Relaxed structures: R-3m KLuS2(10-14) on P63/mmc MoSe2(0001)

3 cells of KLuS2(10-14) on 11 of MoSe2(0001), with [20-2-1] along [5-4-10]; the film is strained by +4.5% and −0.9% in the plane and −0.5% along its normal. The learned potential PET-MAD placed the film on the substrate, for up to three pairs of terminations. DFT then relaxed up to 6 Å on each side of the interface, with the rest of the substrate held and the rest of the film rigid, and the same atoms of each slab alone.

The interface (21 K, 21 Lu, 44 Mo, 42 S and 88 Se atoms), relaxed in r2SCAN+rVV10:
216
Lattice="-1.655 8.5995 0 -11.5849 -2.8665 0 0 0 57.6" pbc="T T F"
Se -9.925 -1.911 6.93
Se -11.58 0.955 6.93
Se -8.27 0.955 6.93
Se -4.96 0.955 6.93
Se -1.65 0.955 6.93
Se -9.925 3.822 6.93
Se -6.615 3.822 6.93
Se -3.305 3.822 6.93
Se -8.27 6.688 6.93
Se -4.96 6.688 6.93
Se -1.65 6.688 6.93
Mo -11.582 -0.956 8.585
Mo -8.272 -0.956 8.585
Mo -4.962 -0.956 8.585
Mo -9.927 1.91 8.585
Mo -6.617 1.91 8.585
Mo -3.307 1.91 8.585
Mo -11.582 4.777 8.585
Mo -8.272 4.777 8.585
Mo -4.962 4.777 8.585
Mo -1.652 4.777 8.585
Mo -3.307 7.643 8.585
Se -9.928 -1.912 10.234
Se -11.582 0.954 10.234
Se -8.273 0.954 10.234
Se -4.963 0.954 10.234
Se -1.653 0.954 10.234
Se -9.928 3.821 10.234
Se -6.617 3.821 10.234
Se -3.308 3.821 10.234
Se -8.273 6.687 10.234
Se -4.963 6.687 10.234
Se -1.653 6.687 10.234
Se -11.585 -0.955 13.519
Se -8.275 -0.956 13.519
Se -4.965 -0.955 13.519
Se -9.93 1.911 13.519
Se -6.62 1.911 13.519
Se -3.31 1.911 13.519
Se -11.585 4.777 13.519
Se -8.275 4.778 13.519
Se -4.965 4.777 13.519
Se -1.655 4.777 13.519
Se -3.31 7.644 13.519
Mo -9.93 -1.911 15.178
Mo -11.585 0.956 15.178
Mo -8.275 0.956 15.178
Mo -4.965 0.956 15.178
Mo -1.655 0.956 15.178
Mo -9.93 3.822 15.178
Mo -6.62 3.822 15.178
Mo -3.31 3.822 15.178
Mo -8.275 6.689 15.178
Mo -4.965 6.689 15.178
Mo -1.655 6.689 15.178
Se -11.585 -0.955 16.837
Se -8.275 -0.956 16.837
Se -4.965 -0.955 16.837
Se -9.93 1.911 16.837
Se -6.62 1.911 16.837
Se -3.31 1.911 16.837
Se -11.585 4.777 16.837
Se -8.275 4.778 16.837
Se -4.965 4.777 16.837
Se -1.655 4.777 16.837
Se -3.31 7.644 16.837
Se -9.93 -1.911 20.082
Se -11.585 0.956 20.082
Se -8.275 0.956 20.082
Se -4.965 0.956 20.082
Se -1.655 0.956 20.082
Se -9.93 3.822 20.082
Se -6.62 3.822 20.082
Se -3.31 3.822 20.082
Se -8.275 6.689 20.082
Se -4.965 6.689 20.082
Se -1.655 6.689 20.082
Mo -11.585 -0.955 21.741
Mo -8.275 -0.956 21.741
Mo -4.965 -0.955 21.741
Mo -9.93 1.911 21.741
Mo -6.62 1.911 21.741
Mo -3.31 1.911 21.741
Mo -11.585 4.777 21.741
Mo -8.275 4.778 21.741
Mo -4.965 4.777 21.741
Mo -1.655 4.777 21.741
Mo -3.31 7.644 21.741
Se -9.93 -1.911 23.4
Se -11.585 0.956 23.4
Se -8.275 0.956 23.4
Se -4.965 0.956 23.4
Se -1.655 0.956 23.4
Se -9.93 3.822 23.4
Se -6.62 3.822 23.4
Se -3.31 3.822 23.4
Se -8.275 6.689 23.4
Se -4.965 6.689 23.4
Se -1.655 6.689 23.4
Se -4.982 -0.956 26.636
Se -6.642 1.91 26.645
Se -3.32 1.911 26.63
Se -8.3 4.78 26.648
Se -4.981 4.782 26.63
Se -1.657 4.786 26.647
Se -3.321 7.652 26.638
Se -8.286 -0.953 26.661
Se -11.586 -0.948 26.654
Se -9.94 1.919 26.666
Se -11.601 4.785 26.659
Mo -9.94 -1.908 28.319
Mo -11.596 0.958 28.313
Mo -8.284 0.956 28.318
Mo -4.976 0.957 28.29
Mo -1.669 0.964 28.296
Mo -9.95 3.833 28.32
Mo -6.635 3.828 28.292
Mo -3.324 3.822 28.28
Mo -8.279 6.686 28.308
Mo -4.98 6.694 28.289
Mo -1.68 6.698 28.307
Se -3.327 1.915 29.945
Se -4.974 4.78 29.938
Se -11.602 -0.958 29.971
Se -8.269 -0.961 29.974
Se -4.964 -0.946 29.953
Se -9.94 1.921 29.975
Se -6.617 1.92 29.952
Se -11.621 4.782 29.973
Se -8.28 4.776 29.966
Se -1.684 4.78 29.952
Se -3.342 7.661 29.953
K -11.749 1.567 33.062
K -7.906 2.545 33.081
K -4.017 3.502 33.061
S -6.373 5.655 33.111
S -10.207 4.695 33.158
S -2.487 6.578 33.17
S -9.392 -0.443 33.477
S -5.51 0.52 33.465
S -1.651 1.452 33.462
Lu -12.545 5.859 33.51
Lu -8.696 6.844 33.499
Lu -4.82 7.779 33.5
S -10.909 -2.62 36.069
S -7.046 -1.657 36.062
S -3.189 -0.711 36.062
Lu -9.397 -0.321 36.149
Lu -5.534 0.637 36.143
Lu -1.673 1.587 36.145
K -10.234 3.889 36.143
K -6.369 4.85 36.125
K -2.505 5.803 36.153
S -11.732 0.958 36.311
S -7.869 1.917 36.312
S -4.005 2.872 36.309
S -9.393 -0.353 38.839
S -5.531 0.602 38.839
S -1.67 1.558 38.839
Lu -11.723 0.965 39.02
Lu -7.862 1.92 39.02
Lu -4 2.876 39.02
K -12.551 5.265 39.02
K -8.689 6.221 39.02
K -4.828 7.176 39.02
S -10.193 3.238 39.201
S -6.331 4.194 39.201
S -2.469 5.149 39.201
S -11.673 0.983 41.709
S -7.811 1.938 41.709
S -3.949 2.894 41.709
K -9.314 -1.043 41.89
K -5.452 -0.088 41.89
K -1.591 0.868 41.89
Lu -10.142 3.256 41.89
Lu -6.28 4.212 41.89
Lu -2.418 5.167 41.89
S -12.472 4.574 42.071
S -8.611 5.53 42.071
S -4.749 6.485 42.071
S -10.091 3.274 44.579
S -6.229 4.229 44.579
S -2.368 5.185 44.579
K -11.594 0.293 44.76
K -7.732 1.248 44.76
K -3.871 2.204 44.76
Lu -12.421 4.592 44.76
Lu -8.56 5.548 44.76
Lu -4.698 6.503 44.76
S -9.236 -1.734 44.941
S -5.374 -0.778 44.941
S -1.512 0.177 44.941
S -12.418 4.586 47.476
S -8.557 5.542 47.476
S -4.695 6.497 47.476
Lu -9.235 -1.761 47.646
Lu -5.374 -0.805 47.646
Lu -1.512 0.151 47.646
K -10.072 2.613 47.646
K -6.211 3.568 47.646
K -2.349 4.524 47.646
S -11.588 -0.402 47.698
S -7.726 0.553 47.698
S -3.865 1.508 47.698
S -9.259 -1.629 50.326
S -5.398 -0.674 50.326
Lu -11.6 -0.267 50.265
S -1.536 0.282 50.326
Lu -7.739 0.689 50.265
Lu -3.877 1.644 50.265
S -10.058 1.863 50.668
S -6.196 2.818 50.668
S -2.334 3.774 50.668
K -12.413 3.953 50.668
K -8.551 4.909 50.668
K -4.69 5.864 50.668

The strained slab of R-3m KLuS2(10-14) alone (21 K, 21 Lu and 42 S atoms), relaxed in r2SCAN+rVV10:
84
Lattice="-1.655 8.5995 0 -11.5849 -2.8665 0 0 0 30.72" pbc="T T F"
K -11.753 1.599 6.56
K -7.892 2.554 6.56
K -4.03 3.51 6.56
S -10.243 4.672 6.584
S -6.381 5.628 6.584
S -2.52 6.583 6.584
S -9.387 -0.462 6.927
S -5.526 0.493 6.927
S -1.664 1.449 6.927
Lu -12.563 5.84 6.993
Lu -8.701 6.796 6.993
Lu -4.84 7.752 6.993
S -10.921 -2.63 9.546
S -7.059 -1.675 9.546
S -3.197 -0.719 9.546
Lu -9.408 -0.328 9.613
Lu -5.546 0.628 9.613
Lu -1.684 1.583 9.613
K -10.231 3.893 9.607
K -6.369 4.849 9.607
K -2.508 5.804 9.607
S -11.741 0.954 9.776
S -7.879 1.909 9.776
S -4.017 2.865 9.776
S -9.407 -0.355 12.309
S -5.546 0.601 12.309
S -1.684 1.556 12.309
Lu -11.738 0.963 12.49
Lu -7.876 1.919 12.49
Lu -4.015 2.874 12.49
K -12.565 5.263 12.49
K -8.704 6.219 12.49
K -4.842 7.175 12.49
S -10.207 3.237 12.671
S -6.345 4.192 12.671
S -2.484 5.148 12.671
S -11.687 0.981 15.179
S -7.826 1.937 15.179
S -3.964 2.892 15.179
K -9.329 -1.045 15.36
K -5.467 -0.089 15.36
K -1.605 0.866 15.36
Lu -10.156 3.255 15.36
Lu -6.295 4.21 15.36
Lu -2.433 5.166 15.36
S -12.487 4.573 15.541
S -8.625 5.528 15.541
S -4.764 6.484 15.541
S -10.105 3.272 18.049
S -6.244 4.228 18.049
S -2.382 5.183 18.049
K -11.608 0.291 18.23
K -7.747 1.247 18.23
K -3.885 2.202 18.23
Lu -12.436 4.59 18.23
Lu -8.574 5.546 18.23
Lu -4.713 6.502 18.23
S -9.25 -1.735 18.411
S -5.388 -0.78 18.411
S -1.527 0.176 18.411
S -12.433 4.585 20.947
S -8.571 5.54 20.947
S -4.709 6.496 20.947
Lu -9.25 -1.762 21.116
Lu -5.388 -0.806 21.116
Lu -1.527 0.149 21.116
K -10.087 2.611 21.116
K -6.225 3.567 21.116
K -2.364 4.522 21.116
S -11.603 -0.404 21.168
S -7.741 0.552 21.168
S -3.879 1.507 21.168
Lu -11.615 -0.268 23.735
Lu -7.753 0.687 23.735
Lu -3.892 1.643 23.735
S -9.274 -1.631 23.796
S -5.412 -0.675 23.796
S -1.551 0.28 23.796
S -10.072 1.861 24.138
S -6.211 2.817 24.138
S -2.349 3.772 24.138
K -12.428 3.952 24.138
K -8.566 4.907 24.138
K -4.704 5.863 24.138
